Relaxed structures: R-3m CuRhO2(01-12) on P63/mmc LiO(10-12)

3 cells of CuRhO2(01-12) on 2 of LiO(10-12), with [01-1-1] along [1-210]; the film is strained by +4.0% and +0.6% in the plane and −2.7% along its normal. The learned potential PET-MAD placed the film on the substrate, for up to three pairs of terminations. DFT then relaxed up to 6 Å on each side of the interface, with the rest of the substrate held and the rest of the film rigid, and the same atoms of each slab alone.

The interface (27 Cu, 64 Li, 118 O and 27 Rh atoms), relaxed in r2SCAN+rVV10:
236
Lattice="6.2009 0 0 0 9.2752 0 0 0 51.84" pbc="T T F"
O 0.003 1.157 6.741
O 3.103 1.157 6.741
Li 1.558 5.266 6.966
Li 4.659 5.266 6.966
O 0.01 6.235 7.228
O 3.11 6.235 7.228
Li 1.544 7.879 7.387
Li 4.644 7.879 7.387
O 3.098 9.116 7.501
O 6.198 9.116 7.501
Li 1.551 0.949 7.619
Li 4.652 0.949 7.619
Li 0.004 2.794 7.659
Li 3.105 2.794 7.659
O 0.006 4.901 7.998
O 3.107 4.901 7.998
O 1.555 2.675 8.825
O 4.655 2.675 8.825
Li 0.003 6.639 9.135
Li 3.103 6.639 9.135
O 1.553 7.758 9.475
O 4.653 7.758 9.475
Li 3.096 9.221 9.508
Li 6.196 9.221 9.508
O 1.55 1.393 9.642
O 4.651 1.393 9.642
Li 1.547 4.547 9.598
Li 4.647 4.547 9.598
Li 0 2.482 9.993
Li 3.101 2.482 9.993
O 1.552 6.489 10.321
O 4.653 6.489 10.321
O 0.002 4.193 10.939
O 3.102 4.193 10.939
Li 1.55 8.199 11.364
Li 4.651 8.199 11.364
O 0 0.07 11.649
O 3.1 0.07 11.649
Li 1.55 1.502 11.729
Li 4.651 1.502 11.729
Li 0 6.14 11.729
Li 3.1 6.14 11.729
O 0 2.934 11.81
O 3.1 2.934 11.81
Li 1.55 4.08 12.094
Li 4.651 4.08 12.094
O 0 8.09 12.54
O 3.1 8.09 12.54
O 1.55 5.744 13.108
O 4.651 5.744 13.108
Li 0 0.479 13.554
Li 3.1 0.479 13.554
O 1.55 1.625 13.838
O 4.651 1.625 13.838
Li 0 3.057 13.919
Li 3.1 3.057 13.919
Li 1.55 7.694 13.919
Li 4.651 7.694 13.919
O 1.55 4.489 13.999
O 4.651 4.489 13.999
Li 0 5.635 14.283
Li 3.1 5.635 14.283
O 1.55 0.369 14.729
O 4.651 0.369 14.729
O 0 7.299 15.297
O 3.1 7.299 15.297
Li 1.55 2.033 15.743
Li 4.651 2.033 15.743
O 0 3.179 16.027
O 3.1 3.179 16.027
Li 1.55 4.611 16.108
Li 4.651 4.611 16.108
Li 0 9.249 16.108
Li 3.1 9.249 16.108
O 0 6.043 16.189
O 3.1 6.043 16.189
Li 1.55 7.189 16.473
Li 4.651 7.189 16.473
O 0 1.924 16.918
O 3.1 1.924 16.918
O 1.55 8.853 17.486
O 4.651 8.853 17.486
Li 0 3.588 17.932
Li 3.1 3.588 17.932
O 1.55 4.734 18.216
O 4.651 4.734 18.216
Li 1.55 1.528 18.297
Li 4.651 1.528 18.297
Li 0 6.166 18.297
Li 3.1 6.166 18.297
O 1.55 7.598 18.378
O 4.651 7.598 18.378
Li 0 8.744 18.662
Li 3.1 8.744 18.662
O 1.567 3.48 19.101
O 4.649 3.482 19.089
O 3.096 1.121 19.687
O 6.196 1.137 19.683
Li 1.573 5.218 20.032
Li 4.64 5.199 20.092
O 0.001 6.356 20.302
Li 6.146 3.051 20.443
Li 3.191 3.027 20.457
O 3.072 6.284 20.529
Li 1.491 7.726 20.577
Li 4.662 7.709 20.611
O 3.083 9.161 20.591
O 6.197 9.164 20.562
Li 1.541 0.973 20.845
Li 4.643 0.968 20.931
O 0.048 5.095 21.122
O 3.129 5.002 21.348
O 4.676 2.747 21.879
O 1.59 2.49 21.95
Li 1.578 4.331 22.207
Li 4.876 4.709 22.499
Li 2.984 6.674 22.569
O 4.543 7.939 22.639
Li 0.303 6.33 22.73
Li 6.197 9.067 22.692
O 4.715 1.485 22.758
Li 2.918 9.082 22.845
O 1.459 1.353 22.956
O 1.437 7.76 22.972
Li 3.172 2.416 23.064
Li 6.175 2.669 23.154
O 4.759 6.608 23.19
O 0.394 4.555 23.495
O 2.789 3.197 24.74
O 2.871 0.044 24.779
O 2.717 6.169 24.947
Rh 1.576 7.765 25.018
Rh 1.59 1.585 25.06
Rh 1.417 4.675 25.119
Cu 4.555 6.263 25.115
Cu 4.616 0.072 25.287
Cu 4.513 3.185 25.396
O 0.257 0.039 25.485
O 0.177 3.099 25.585
O 0.192 6.269 25.566
O 1.882 1.58 27.072
O 1.915 4.684 27.142
O 1.872 7.784 27.081
Rh 0.6 0.04 27.524
Cu 3.707 1.585 27.518
Rh 0.606 6.24 27.549
Cu 3.687 7.797 27.549
Rh 0.613 3.126 27.557
Cu 3.715 4.674 27.583
O 5.507 1.59 28.013
O 5.527 4.68 28.017
O 5.499 7.776 28.01
O 1 0.04 29.542
O 1 3.132 29.542
O 1 6.224 29.542
Cu 2.811 0.039 30.015
Rh 5.911 1.589 30.02
Cu 2.811 3.13 30.015
Rh 5.911 4.681 30.02
Cu 2.811 6.222 30.015
Rh 5.911 7.773 30.02
O 4.621 0.046 30.496
O 4.621 3.137 30.496
O 4.621 6.229 30.496
O 0.177 1.586 32.012
O 0.177 4.678 32.012
O 0.177 7.77 32.012
Rh 5.088 0.043 32.49
Cu 1.988 1.585 32.485
Rh 5.088 3.135 32.49
Cu 1.988 4.676 32.485
Rh 5.088 6.227 32.49
Cu 1.988 7.768 32.485
O 3.797 1.592 32.967
O 3.797 4.683 32.967
O 3.797 7.775 32.967
O 5.554 0.04 34.482
O 5.554 3.132 34.482
O 5.554 6.224 34.482
Cu 1.165 0.039 34.955
Rh 4.265 1.589 34.96
Cu 1.165 3.13 34.955
Rh 4.265 4.681 34.96
Cu 1.165 6.222 34.955
Rh 4.265 7.773 34.96
O 2.974 0.046 35.437
O 2.974 3.137 35.437
O 2.974 6.229 35.437
O 4.731 1.586 36.953
O 4.731 4.678 36.953
O 4.731 7.77 36.953
Rh 3.442 0.043 37.43
Cu 0.341 1.585 37.425
Rh 3.442 3.135 37.43
Cu 0.341 4.676 37.425
Rh 3.442 6.227 37.43
Cu 0.341 7.768 37.425
O 2.151 1.592 37.907
O 2.151 4.683 37.907
O 2.151 7.775 37.907
O 3.908 0.04 39.423
O 3.908 3.132 39.423
O 3.908 6.224 39.423
Cu 5.719 0.039 39.895
Rh 2.618 1.589 39.9
Cu 5.719 3.13 39.895
Rh 2.618 4.681 39.9
Cu 5.719 6.222 39.895
Rh 2.618 7.773 39.9
O 1.328 0.046 40.377
O 1.328 3.137 40.377
O 1.328 6.229 40.377
O 2.995 1.588 41.919
O 2.995 4.68 41.919
O 2.995 7.772 41.919
Rh 1.708 0.043 42.39
Rh 1.708 3.135 42.39
Rh 1.708 6.226 42.39
Cu 4.785 1.588 42.452
Cu 4.785 4.68 42.452
Cu 4.785 7.771 42.452
O 0.424 1.588 42.853
O 0.424 4.679 42.853
O 0.424 7.771 42.853
O 2.077 0.04 44.409
O 2.077 3.132 44.409
O 2.077 6.224 44.409
Cu 3.925 0.038 44.649
Cu 3.925 3.13 44.649
Cu 3.925 6.221 44.649
Rh 0.696 1.586 44.819
Rh 0.696 4.678 44.819
Rh 0.696 7.77 44.819
O 5.665 0.041 45.182
O 5.665 3.132 45.182
O 5.665 6.224 45.182

The strained slab of R-3m CuRhO2(01-12) alone (27 Cu, 54 O and 27 Rh atoms), relaxed in r2SCAN+rVV10:
108
Lattice="6.2009 0 0 0 9.2752 0 0 0 33.6" pbc="T T F"
O 2.879 0.025 6.593
O 2.879 3.116 6.593
O 2.879 6.208 6.593
Rh 1.65 1.571 6.954
Rh 1.65 4.662 6.954
Rh 1.65 7.754 6.954
Cu 4.62 0.025 7.133
Cu 4.62 3.117 7.133
Cu 4.62 6.208 7.133
O 0.271 0.025 7.365
O 0.271 3.117 7.365
O 0.271 6.208 7.365
O 1.921 1.57 8.919
O 1.921 4.662 8.919
O 1.921 7.753 8.919
Cu 3.768 1.57 9.299
Cu 3.768 4.662 9.299
Cu 3.768 7.753 9.299
Rh 0.639 0.024 9.372
Rh 0.638 3.115 9.372
Rh 0.639 6.207 9.372
O 5.557 1.57 9.847
O 5.557 4.662 9.847
O 5.557 7.753 9.847
O 1.025 0.021 11.383
O 1.025 3.112 11.383
O 1.025 6.204 11.383
Cu 2.836 0.019 11.855
Rh 5.936 1.569 11.86
Cu 2.836 3.111 11.855
Rh 5.936 4.661 11.86
Cu 2.836 6.202 11.855
Rh 5.936 7.753 11.86
O 4.645 0.026 12.337
O 4.645 3.118 12.337
O 4.645 6.209 12.337
O 0.201 1.566 13.853
O 0.201 4.658 13.853
O 0.201 7.75 13.853
Rh 5.112 0.024 14.331
Cu 2.012 1.565 14.326
Rh 5.112 3.115 14.331
Cu 2.012 4.657 14.326
Rh 5.112 6.207 14.331
Cu 2.012 7.748 14.326
O 3.822 1.572 14.807
O 3.822 4.664 14.807
O 3.822 7.755 14.807
O 5.579 0.021 16.323
O 5.579 3.112 16.323
O 5.579 6.204 16.323
Cu 1.189 0.019 16.796
Rh 4.289 1.569 16.801
Cu 1.189 3.111 16.796
Rh 4.289 4.661 16.801
Cu 1.189 6.202 16.796
Rh 4.289 7.753 16.801
O 2.998 0.026 17.278
O 2.998 3.118 17.278
O 2.998 6.209 17.278
O 4.756 1.566 18.794
O 4.756 4.658 18.794
O 4.756 7.75 18.794
Rh 3.466 0.024 19.271
Cu 0.366 1.565 19.266
Rh 3.466 3.115 19.271
Cu 0.366 4.657 19.266
Rh 3.466 6.207 19.271
Cu 0.366 7.748 19.266
O 2.175 1.572 19.748
O 2.175 4.664 19.748
O 2.175 7.755 19.748
O 3.932 0.021 21.264
O 3.932 3.112 21.264
O 3.932 6.204 21.264
Cu 5.744 0.019 21.736
Rh 2.643 1.569 21.741
Cu 5.744 3.111 21.736
Rh 2.643 4.661 21.741
Cu 5.744 6.202 21.736
Rh 2.643 7.753 21.741
O 1.352 0.026 22.218
O 1.352 3.118 22.218
O 1.352 6.209 22.218
O 3.019 1.569 23.76
O 3.019 4.66 23.76
O 3.019 7.752 23.76
Rh 1.732 0.023 24.231
Rh 1.732 3.115 24.231
Rh 1.732 6.207 24.231
Cu 4.81 1.568 24.293
Cu 4.81 4.66 24.293
Cu 4.81 7.752 24.293
O 0.449 1.568 24.694
O 0.449 4.66 24.694
O 0.449 7.752 24.694
O 2.101 0.02 26.25
O 2.101 3.112 26.25
O 2.101 6.204 26.25
Cu 3.949 0.018 26.49
Cu 3.949 3.11 26.49
Cu 3.949 6.202 26.49
Rh 0.721 1.566 26.659
Rh 0.721 4.658 26.659
Rh 0.721 7.75 26.659
O 5.69 0.021 27.023
O 5.69 3.113 27.023
O 5.69 6.204 27.023

The interface (27 Cu, 64 Li, 118 O and 27 Rh atoms), relaxed in r2SCAN+rVV10:
236
Lattice="6.2009 0 0 0 9.2752 0 0 0 53.76" pbc="T T F"
O 1.554 4.568 7.047
O 4.654 4.568 7.047
Li 3.04 2.396 7.258
Li 6.14 2.396 7.258
Li 0.001 5.44 7.263
Li 3.101 5.44 7.263
O 1.502 3.331 7.916
O 4.602 3.331 7.916
O 0.015 1.087 8.589
O 3.115 1.087 8.589
Li 1.549 4.984 8.968
Li 4.65 4.984 8.968
O 0.003 6.206 9.13
O 3.104 6.206 9.13
Li 1.539 7.777 9.335
Li 4.639 7.777 9.335
O 3.096 9.04 9.304
O 6.196 9.04 9.304
Li 0.006 2.962 9.456
Li 3.107 2.962 9.456
Li 1.559 0.962 9.559
Li 4.659 0.962 9.559
O 3.097 4.991 10.07
O 6.197 4.991 10.07
O 1.556 2.649 10.706
O 4.656 2.649 10.706
Li 3.1 6.637 11.08
Li 6.2 6.637 11.08
O 1.551 7.772 11.368
O 4.651 7.772 11.368
Li 3.097 9.22 11.407
Li 6.197 9.22 11.407
O 1.552 1.369 11.531
O 4.652 1.369 11.531
Li 1.546 4.575 11.508
Li 4.646 4.575 11.508
Li 0.002 2.489 11.86
Li 3.102 2.489 11.86
O 1.55 6.535 12.26
O 4.651 6.535 12.26
O 0 4.189 12.828
O 3.1 4.189 12.828
Li 1.55 8.199 13.273
Li 4.651 8.199 13.273
O 0 0.07 13.557
O 3.1 0.07 13.557
Li 1.55 1.502 13.638
Li 4.651 1.502 13.638
Li 0 6.14 13.638
Li 3.1 6.14 13.638
O 0 2.934 13.719
O 3.1 2.934 13.719
Li 1.55 4.08 14.003
Li 4.651 4.08 14.003
O 0 8.09 14.449
O 3.1 8.09 14.449
O 1.55 5.744 15.017
O 4.651 5.744 15.017
Li 0 0.479 15.463
Li 3.1 0.479 15.463
O 1.55 1.625 15.747
O 4.651 1.625 15.747
Li 0 3.057 15.828
Li 3.1 3.057 15.828
Li 1.55 7.694 15.828
Li 4.651 7.694 15.828
O 1.55 4.489 15.908
O 4.651 4.489 15.908
Li 0 5.635 16.192
Li 3.1 5.635 16.192
O 1.55 0.369 16.638
O 4.651 0.369 16.638
O 0 7.299 17.206
O 3.1 7.299 17.206
Li 1.55 2.033 17.652
Li 4.651 2.033 17.652
O 0 3.179 17.936
O 3.1 3.179 17.936
Li 1.55 4.611 18.017
Li 4.651 4.611 18.017
Li 0 9.249 18.017
Li 3.1 9.249 18.017
O 0 6.043 18.098
O 3.1 6.043 18.098
Li 1.55 7.189 18.382
Li 4.651 7.189 18.382
O 0 1.924 18.827
O 3.1 1.924 18.827
O 1.55 8.853 19.395
O 4.651 8.853 19.395
Li 0.024 3.571 19.848
Li 3.106 3.59 19.815
O 1.561 4.705 20.148
O 4.656 4.741 20.107
Li 0.008 6.186 20.172
Li 3.09 6.186 20.194
O 1.537 7.583 20.238
Li 1.54 1.527 20.306
Li 4.654 1.534 20.258
O 4.647 7.589 20.25
Li 3.092 8.749 20.54
Li 6.193 8.756 20.564
O 4.69 3.505 20.997
O 1.57 3.464 21.05
O 3.034 1.124 21.653
O 6.183 1.154 21.697
Li 4.691 5.248 21.947
Li 1.549 5.165 21.999
Li 3.234 3.135 22.255
O 3.086 6.34 22.313
O 6.192 6.369 22.302
Li 1.522 7.684 22.255
Li 4.622 7.688 22.321
O 3.038 9.06 22.388
O 6.174 9.086 22.427
Li 6.09 3.107 22.512
Li 4.586 0.814 22.876
Li 1.515 0.8 22.972
O 3.182 5.054 23.111
O 0.075 5.183 23.241
O 4.391 2.852 23.825
Li 4.701 4.754 24.256
Li 1.775 5.256 24.355
O 4.253 1.492 24.52
O 1.104 1.744 24.678
O 1.014 3.303 24.674
Li 2.822 2.485 24.829
Li 5.646 2.342 25.158
O 2.425 5.647 26.189
O 2.448 8.746 26.266
Rh 1.192 7.236 26.64
Rh 1.255 1.064 26.676
O 2.528 2.593 26.654
Rh 1.2 4.046 26.667
Cu 4.162 5.679 26.801
Cu 4.201 8.748 26.77
O 6.008 5.646 27.041
O 6.084 2.558 27.136
O 6.047 8.78 27.054
Cu 4.229 2.598 27.217
O 1.457 7.188 28.612
O 1.499 0.952 28.69
O 1.487 4.189 28.677
Cu 3.292 7.206 29.026
Cu 3.318 0.944 29.13
Rh 0.239 2.564 29.13
Cu 3.305 4.194 29.133
Rh 0.173 5.668 29.083
Rh 0.187 8.738 29.088
O 5.132 1.012 29.576
O 5.12 4.117 29.578
O 5.074 7.207 29.569
O 0.584 2.563 31.105
O 0.584 5.654 31.105
O 0.584 8.746 31.105
Rh 5.495 1.02 31.583
Cu 2.395 2.561 31.578
Rh 5.495 4.112 31.583
Cu 2.395 5.653 31.578
Rh 5.495 7.204 31.583
Cu 2.395 8.745 31.578
O 4.204 2.568 32.06
O 4.204 5.66 32.06
O 4.204 8.752 32.06
O 5.961 1.017 33.575
O 5.961 4.109 33.575
O 5.961 7.2 33.575
Cu 1.572 1.015 34.048
Cu 1.572 4.107 34.048
Cu 1.572 7.199 34.048
Rh 4.672 2.566 34.053
Rh 4.672 5.658 34.053
Rh 4.672 8.749 34.053
O 3.381 1.022 34.53
O 3.381 4.114 34.53
O 3.381 7.206 34.53
O 5.138 2.563 36.046
O 5.138 5.654 36.046
O 5.138 8.746 36.046
Rh 3.848 1.02 36.523
Cu 0.748 2.561 36.518
Rh 3.848 4.112 36.523
Cu 0.748 5.653 36.518
Rh 3.848 7.204 36.523
Cu 0.748 8.745 36.518
O 2.558 2.568 37
O 2.558 5.66 37
O 2.558 8.752 37
O 4.315 1.017 38.516
O 4.315 4.109 38.516
O 4.315 7.2 38.516
Cu 6.126 1.015 38.988
Rh 3.025 2.566 38.993
Cu 6.126 4.107 38.988
Rh 3.025 5.658 38.993
Cu 6.126 7.199 38.988
Rh 3.025 8.749 38.993
O 1.734 1.022 39.47
O 1.734 4.114 39.47
O 1.734 7.206 39.47
O 3.492 2.563 40.986
O 3.492 5.654 40.986
O 3.492 8.746 40.986
Rh 2.202 1.02 41.464
Cu 5.303 2.561 41.459
Rh 2.202 4.112 41.464
Cu 5.303 5.653 41.459
Rh 2.202 7.204 41.464
Cu 5.303 8.745 41.459
O 0.911 2.568 41.94
O 0.911 5.66 41.94
O 0.911 8.752 41.94
O 2.578 1.019 43.483
O 2.578 4.111 43.483
O 2.578 7.202 43.483
Cu 4.369 1.019 44.015
Rh 1.292 2.565 43.953
Cu 4.369 4.11 44.015
Rh 1.292 5.657 43.953
Cu 4.369 7.202 44.015
Rh 1.292 8.749 43.953
O 0.008 1.019 44.417
O 0.008 4.11 44.417
O 0.008 7.202 44.417
O 1.66 2.563 45.972
O 1.66 5.654 45.972
O 1.66 8.746 45.972
Cu 3.508 2.56 46.212
Cu 3.508 5.652 46.212
Cu 3.508 8.744 46.212
Rh 0.28 1.017 46.382
Rh 0.28 4.109 46.382
Rh 0.28 7.2 46.382
O 5.249 2.563 46.745
O 5.249 5.655 46.745
O 5.249 8.747 46.745
